Relaxed structures from a DFT study of these cases:
- O in place of one Rh atom in the top plane of the Rh(110) surface
- O in place of one Rh atom 1.2 Å below the Rh(110) surface
- O in place of one Rh atom 4.0 Å below the Rh(110) surface
- O in place of one Rh atom 5.2 Å below the Rh(110) surface

They can include metastable forms, forms that only their symmetry keeps from distorting, and reference structures, such as a clean host or a free molecule. Many lattices were held, and may come from another functional. Learned potentials proposed many of the starting structures, and made any amorphous part.

A slab (1 O and 47 Rh atoms), relaxed in rev-vdW-DF2 with the first 12 atoms held:
48
Lattice="8.0755 0 0 -2.6918 7.6136 0 0 0 22.9" pbc="T T F"
Rh 5.832 0.634 5.5
Rh 1.346 1.903 5.5
Rh 4.935 3.172 5.5
Rh 0.449 4.441 5.5
Rh 4.038 5.71 5.5
Rh -0.449 6.979 5.5
Rh 0 0 6.846
Rh 3.589 1.269 6.846
Rh -0.897 2.538 6.846
Rh 2.692 3.807 6.846
Rh -1.794 5.076 6.846
Rh 1.794 6.345 6.846
Rh 5.83 0.635 8.137
Rh 1.347 1.904 8.14
Rh 4.933 3.171 8.14
Rh 0.452 4.44 8.138
Rh 4.036 5.712 8.141
Rh -0.451 6.981 8.141
Rh 0.006 0 9.538
Rh 3.588 1.268 9.532
Rh 7.176 2.538 9.531
Rh 2.693 3.808 9.536
Rh -1.791 5.079 9.529
Rh 1.79 6.341 9.525
Rh 5.835 0.64 10.808
Rh 1.344 1.904 10.808
Rh 4.925 3.168 10.819
Rh 0.448 4.444 10.823
Rh 4.044 5.708 10.811
Rh -0.432 6.978 10.845
Rh 1.821 6.349 12.142
Rh 3.576 1.264 12.185
Rh -0.886 2.556 12.171
Rh 2.673 3.806 12.18
Rh 6.273 5.071 12.181
Rh -2.682 7.609 12.182
Rh 5.806 0.623 13.526
Rh 4.962 3.213 13.528
Rh 4.058 5.694 13.535
Rh 1.352 1.903 13.586
Rh 0.393 4.413 13.608
Rh -0.509 6.966 13.618
Rh 7.133 2.462 14.742
Rh 7.994 0.026 14.752
Rh 3.621 1.317 14.77
Rh 2.748 3.795 14.754
Rh 1.843 6.357 14.761
O -0.013 5.701 15.094

A slab (1 O and 47 Rh atoms), relaxed in rev-vdW-DF2 with the first 12 atoms held:
48
Lattice="8.0755 0 0 -2.6918 7.6136 0 0 0 22.9" pbc="T T F"
Rh 5.832 0.634 5.5
Rh 1.346 1.903 5.5
Rh 4.935 3.172 5.5
Rh 0.449 4.441 5.5
Rh 4.038 5.71 5.5
Rh -0.449 6.979 5.5
Rh 0 0 6.846
Rh 3.589 1.269 6.846
Rh -0.897 2.538 6.846
Rh 2.692 3.807 6.846
Rh -1.794 5.076 6.846
Rh 1.794 6.345 6.846
Rh 5.83 0.633 8.141
Rh 1.348 1.903 8.135
Rh 4.934 3.168 8.141
Rh 0.451 4.442 8.141
Rh 4.038 5.711 8.14
Rh -0.448 6.979 8.137
Rh 3.591 1.265 9.531
Rh 7.177 2.536 9.53
Rh 2.696 3.811 9.528
Rh -1.791 5.078 9.535
Rh 1.788 6.344 9.539
Rh -2.685 7.611 9.53
Rh 5.833 0.636 10.816
Rh 1.347 1.905 10.802
Rh 4.926 3.178 10.823
Rh 0.445 4.442 10.808
Rh 4.043 5.712 10.804
Rh -0.44 6.981 10.855
Rh 3.562 1.262 12.172
Rh -0.898 2.545 12.168
Rh 2.698 3.811 12.167
Rh -1.792 5.078 12.213
Rh 1.774 6.352 12.185
Rh 5.378 7.61 12.162
Rh 1.365 1.937 13.53
Rh 4.958 3.193 13.535
Rh 0.451 4.421 13.534
Rh 4.049 5.7 13.498
Rh 5.827 0.624 13.556
Rh -0.438 6.896 13.673
Rh 7.166 2.485 14.739
Rh 2.729 3.798 14.745
Rh 8.04 0.08 14.787
Rh 3.629 1.292 14.764
Rh 1.857 6.321 14.772
O -1.311 6.674 15.411

A slab (1 O and 47 Rh atoms), relaxed in rev-vdW-DF2 with the first 12 atoms held:
48
Lattice="8.0755 0 0 -2.6918 7.6136 0 0 0 22.9" pbc="T T F"
Rh 5.832 0.634 5.5
Rh 1.346 1.903 5.5
Rh 4.935 3.172 5.5
Rh 0.449 4.441 5.5
Rh 4.038 5.71 5.5
Rh -0.449 6.979 5.5
Rh 0 0 6.846
Rh 3.589 1.269 6.846
Rh -0.897 2.538 6.846
Rh 2.692 3.807 6.846
Rh -1.794 5.076 6.846
Rh 1.794 6.345 6.846
Rh 5.831 0.634 8.141
Rh 1.349 1.906 8.142
Rh 4.934 3.171 8.136
Rh 0.446 4.44 8.146
Rh 4.038 5.709 8.139
Rh -0.451 6.98 8.14
Rh 0.003 0.002 9.532
Rh 3.581 1.268 9.544
Rh 7.172 2.539 9.536
Rh 2.697 3.808 9.532
Rh -1.786 5.073 9.538
Rh 1.794 6.344 9.533
Rh 5.838 0.636 10.805
Rh 1.349 1.91 10.817
Rh 0.446 4.437 10.822
Rh 4.036 5.709 10.802
Rh -0.448 6.978 10.824
Rh 4.931 3.168 10.857
Rh 0.048 0.01 12.175
Rh 3.599 1.292 12.194
Rh 7.174 2.539 12.178
Rh 2.695 3.807 12.178
Rh 6.25 5.05 12.173
Rh 1.754 6.341 12.177
Rh 5.873 0.618 13.484
Rh 4.019 5.749 13.476
Rh 1.383 1.893 13.593
Rh 0.41 4.454 13.606
Rh -0.455 6.947 13.606
Rh 3.845 1.532 14.715
Rh 7.21 2.438 14.723
Rh 2.744 3.881 14.719
Rh 6.018 4.69 14.68
Rh 1.797 6.425 14.745
Rh 5.387 7.528 14.755
O 4.57 3.361 15.3

A slab (1 O and 47 Rh atoms), relaxed in rev-vdW-DF2 with the first 12 atoms held:
48
Lattice="8.0755 0 0 -2.6918 7.6136 0 0 0 22.9" pbc="T T F"
Rh 5.832 0.634 5.5
Rh 1.346 1.903 5.5
Rh 4.935 3.172 5.5
Rh 0.449 4.441 5.5
Rh 4.038 5.71 5.5
Rh -0.449 6.979 5.5
Rh 0 0 6.846
Rh 3.589 1.269 6.846
Rh -0.897 2.538 6.846
Rh 2.692 3.807 6.846
Rh -1.794 5.076 6.846
Rh 1.794 6.345 6.846
Rh 5.831 0.635 8.141
Rh 1.347 1.904 8.144
Rh 4.937 3.172 8.132
Rh 0.447 4.441 8.144
Rh 4.038 5.708 8.142
Rh -0.448 6.98 8.139
Rh -0.001 0.004 9.53
Rh 3.577 1.27 9.54
Rh 7.171 2.539 9.534
Rh 2.7 3.807 9.533
Rh -1.783 5.074 9.544
Rh 1.794 6.338 9.533
Rh 5.825 0.633 10.806
Rh 1.342 1.911 10.82
Rh 4.937 3.171 10.846
Rh 0.454 4.43 10.819
Rh 4.048 5.714 10.81
Rh -0.449 6.982 10.823
Rh 0.028 0.018 12.173
Rh 3.617 1.296 12.164
Rh 7.158 2.548 12.19
Rh 2.705 3.789 12.192
Rh 6.276 5.067 12.178
Rh 1.754 6.319 12.177
Rh 5.811 0.595 13.485
Rh 4.032 5.745 13.48
Rh 1.351 1.929 13.593
Rh 0.463 4.401 13.581
Rh -0.463 6.969 13.614
Rh 8.014 0.063 14.749
Rh 3.624 1.176 14.709
Rh 6.832 2.577 14.711
Rh 3.149 3.679 14.691
Rh 6.205 5.093 14.722
Rh 1.843 6.27 14.757
O 5.116 3.54 15.305

A slab (1 O and 47 Rh atoms), relaxed in rev-vdW-DF2 with the first 12 atoms held:
48
Lattice="8.0755 0 0 -2.6918 7.6136 0 0 0 22.9" pbc="T T F"
Rh 5.832 0.634 5.5
Rh 1.346 1.903 5.5
Rh 4.935 3.172 5.5
Rh 0.449 4.441 5.5
Rh 4.038 5.71 5.5
Rh -0.449 6.979 5.5
Rh 0 0 6.846
Rh 3.589 1.269 6.846
Rh -0.897 2.538 6.846
Rh 2.692 3.807 6.846
Rh -1.794 5.076 6.846
Rh 1.794 6.345 6.846
Rh 5.83 0.636 8.141
Rh 1.349 1.905 8.138
Rh 4.934 3.171 8.135
Rh 0.448 4.442 8.139
Rh 4.039 5.709 8.141
Rh -0.448 6.98 8.141
Rh 8.074 0 9.531
Rh 3.578 1.269 9.543
Rh 7.173 2.537 9.53
Rh 2.7 3.806 9.527
Rh -1.785 5.077 9.543
Rh 1.797 6.346 9.533
Rh 5.83 0.638 10.816
Rh 1.34 1.906 10.809
Rh 0.454 4.437 10.802
Rh 4.043 5.707 10.816
Rh -0.448 6.981 10.827
Rh 4.933 3.171 10.851
Rh 0.018 0.005 12.167
Rh 3.589 1.283 12.175
Rh 7.151 2.557 12.187
Rh 2.711 3.795 12.166
Rh 6.278 5.048 12.195
Rh 1.784 6.348 12.178
Rh 5.821 0.638 13.528
Rh 0.47 4.445 13.526
Rh 4.031 5.699 13.525
Rh 1.34 1.92 13.559
Rh -0.449 6.97 13.615
Rh 3.645 1.352 14.695
Rh 2.796 3.775 14.689
Rh 7.132 2.462 14.766
Rh 6.198 5.103 14.774
Rh 1.822 6.352 14.761
Rh 5.353 7.606 14.75
O 6.492 3.718 15.987

A slab (1 O and 47 Rh atoms), relaxed in rev-vdW-DF2 with the first 12 atoms held:
48
Lattice="8.0755 0 0 -2.6918 7.6136 0 0 0 22.9" pbc="T T F"
Rh 5.832 0.634 5.5
Rh 1.346 1.903 5.5
Rh 4.935 3.172 5.5
Rh 0.449 4.441 5.5
Rh 4.038 5.71 5.5
Rh -0.449 6.979 5.5
Rh 0 0 6.846
Rh 3.589 1.269 6.846
Rh -0.897 2.538 6.846
Rh 2.692 3.807 6.846
Rh -1.794 5.076 6.846
Rh 1.794 6.345 6.846
Rh 1.343 1.906 8.138
Rh 4.973 3.185 8.102
Rh 0.452 4.437 8.144
Rh -0.442 6.985 8.146
Rh 5.849 0.628 8.153
Rh 4.045 5.725 8.153
Rh 0.008 0.004 9.543
Rh -1.793 5.075 9.55
Rh 1.787 6.341 9.541
Rh 3.602 1.226 9.578
Rh -0.896 2.54 9.553
Rh 2.675 3.848 9.579
O 4.434 2.994 10.005
Rh 5.851 0.631 10.835
Rh 1.337 1.903 10.842
Rh 0.432 4.436 10.824
Rh 4.049 5.725 10.833
Rh -0.456 6.974 10.823
Rh 8.074 0 12.182
Rh 3.585 1.27 12.205
Rh 7.146 2.547 12.17
Rh 2.69 3.803 12.21
Rh 6.258 5.047 12.168
Rh 1.787 6.34 12.181
Rh 4.928 3.169 13.521
Rh 5.825 0.641 13.557
Rh 1.336 1.903 13.586
Rh 0.435 4.436 13.573
Rh 4.039 5.7 13.556
Rh -0.459 6.971 13.565
Rh 3.566 1.26 14.77
Rh 7.162 2.536 14.764
Rh 2.689 3.806 14.776
Rh -1.788 5.074 14.76
Rh 1.801 6.346 14.768
Rh 5.366 7.607 14.771

A slab (1 O and 47 Rh atoms), relaxed in rev-vdW-DF2 with the first 12 atoms held:
48
Lattice="8.0755 0 0 -2.6918 7.6136 0 0 0 22.9" pbc="T T F"
Rh 5.832 0.634 5.5
Rh 1.346 1.903 5.5
Rh 4.935 3.172 5.5
Rh 0.449 4.441 5.5
Rh 4.038 5.71 5.5
Rh -0.449 6.979 5.5
Rh 0 0 6.846
Rh 3.589 1.269 6.846
Rh -0.897 2.538 6.846
Rh 2.692 3.807 6.846
Rh -1.794 5.076 6.846
Rh 1.794 6.345 6.846
Rh 1.347 1.903 8.142
Rh 4.959 3.161 8.109
Rh 0.456 4.431 8.144
Rh 4.05 5.709 8.129
Rh -0.451 6.97 8.14
Rh 5.836 0.635 8.15
Rh -0.001 0.005 9.535
Rh 3.61 1.249 9.538
Rh 2.714 3.761 9.498
Rh -1.781 5.049 9.531
Rh 1.784 6.35 9.539
Rh 7.14 2.546 9.553
Rh 5.83 0.665 10.814
Rh 1.348 1.881 10.813
Rh 0.433 4.43 10.81
Rh 4.064 5.766 10.825
Rh -0.455 6.97 10.814
O 4.152 3.777 10.864
Rh 0.001 0.004 12.182
Rh 3.608 1.242 12.174
Rh 7.151 2.54 12.167
Rh 2.705 3.765 12.24
Rh -1.768 5.059 12.191
Rh 1.782 6.347 12.18
Rh 5.834 0.636 13.553
Rh 1.337 1.901 13.551
Rh 4.963 3.162 13.618
Rh 0.454 4.429 13.555
Rh 4.055 5.704 13.592
Rh -0.449 6.97 13.558
Rh 0 0.003 14.772
Rh 3.563 1.259 14.763
Rh -0.883 2.541 14.768
Rh 2.684 3.806 14.789
Rh -1.782 5.092 14.781
Rh 1.796 6.345 14.764

A slab (1 O and 47 Rh atoms), relaxed in rev-vdW-DF2 with the first 12 atoms held:
48
Lattice="8.0755 0 0 -2.6918 7.6136 0 0 0 22.9" pbc="T T F"
Rh 5.832 0.634 5.5
Rh 1.346 1.903 5.5
Rh 4.935 3.172 5.5
Rh 0.449 4.441 5.5
Rh 4.038 5.71 5.5
Rh -0.449 6.979 5.5
Rh 0 0 6.846
Rh 3.589 1.269 6.846
Rh -0.897 2.538 6.846
Rh 2.692 3.807 6.846
Rh -1.794 5.076 6.846
Rh 1.794 6.345 6.846
Rh 5.83 0.635 8.137
Rh 1.362 1.927 8.142
Rh 4.927 3.17 8.109
Rh 0.473 4.43 8.141
Rh 4.029 5.706 8.109
Rh -0.451 6.979 8.134
Rh 0 0.003 9.525
Rh 3.566 1.252 9.519
Rh -0.887 2.54 9.525
Rh -1.791 5.074 9.515
Rh 1.766 6.344 9.515
O 3.199 3.983 10.311
Rh 5.83 0.635 10.806
Rh 1.336 1.905 10.796
Rh 4.946 3.128 10.774
Rh 0.444 4.434 10.79
Rh 4.018 5.75 10.767
Rh -0.463 6.972 10.803
Rh 3.572 1.252 12.16
Rh 7.168 2.538 12.168
Rh 2.656 3.794 12.212
Rh 6.279 5.067 12.178
Rh 1.769 6.344 12.156
Rh 5.369 7.608 12.166
Rh -0.462 6.974 13.546
Rh 5.819 0.63 13.554
Rh 1.349 1.902 13.576
Rh 4.931 3.171 13.598
Rh 0.441 4.436 13.554
Rh 4.05 5.713 13.554
Rh 8.071 0.009 14.756
Rh 3.584 1.258 14.758
Rh 7.176 2.529 14.756
Rh 2.683 3.812 14.775
Rh -1.791 5.071 14.766
Rh 1.792 6.341 14.75

A slab (1 O and 47 Rh atoms), relaxed in rev-vdW-DF2 with the first 12 atoms held:
48
Lattice="8.0755 0 0 -2.6918 7.6136 0 0 0 22.9" pbc="T T F"
Rh 5.832 0.634 5.5
Rh 1.346 1.903 5.5
Rh 4.935 3.172 5.5
Rh 0.449 4.441 5.5
Rh 4.038 5.71 5.5
Rh -0.449 6.979 5.5
Rh 0 0 6.846
Rh 3.589 1.269 6.846
Rh -0.897 2.538 6.846
Rh 2.692 3.807 6.846
Rh -1.794 5.076 6.846
Rh 1.794 6.345 6.846
Rh 5.83 0.646 8.138
Rh 1.358 1.885 8.142
Rh 4.913 3.184 8.146
Rh 0.447 4.407 8.084
Rh 4.054 5.703 8.131
Rh -0.467 6.993 8.141
Rh 8.063 0.002 9.54
Rh 3.582 1.311 9.533
Rh 7.172 2.529 9.538
O 1.881 4.423 9.494
Rh 6.256 5.078 9.542
Rh 1.813 6.414 9.537
Rh 5.822 0.651 10.819
Rh 1.36 1.899 10.805
Rh 4.891 3.193 10.794
Rh 4.038 5.692 10.824
Rh -0.467 6.999 10.815
Rh 0.451 4.41 10.871
Rh 3.586 1.284 12.167
Rh 7.166 2.546 12.176
Rh 2.711 3.809 12.199
Rh 6.275 5.076 12.177
Rh 1.806 6.354 12.195
Rh 5.368 7.611 12.182
Rh 1.32 1.911 13.525
Rh 5.829 0.65 13.579
Rh 4.927 3.187 13.57
Rh 0.429 4.45 13.57
Rh 4.034 5.723 13.579
Rh -0.457 6.989 13.564
Rh -0.001 0.015 14.774
Rh 3.57 1.274 14.759
Rh 7.173 2.549 14.772
Rh 2.673 3.812 14.77
Rh -1.798 5.092 14.77
Rh 1.781 6.352 14.768
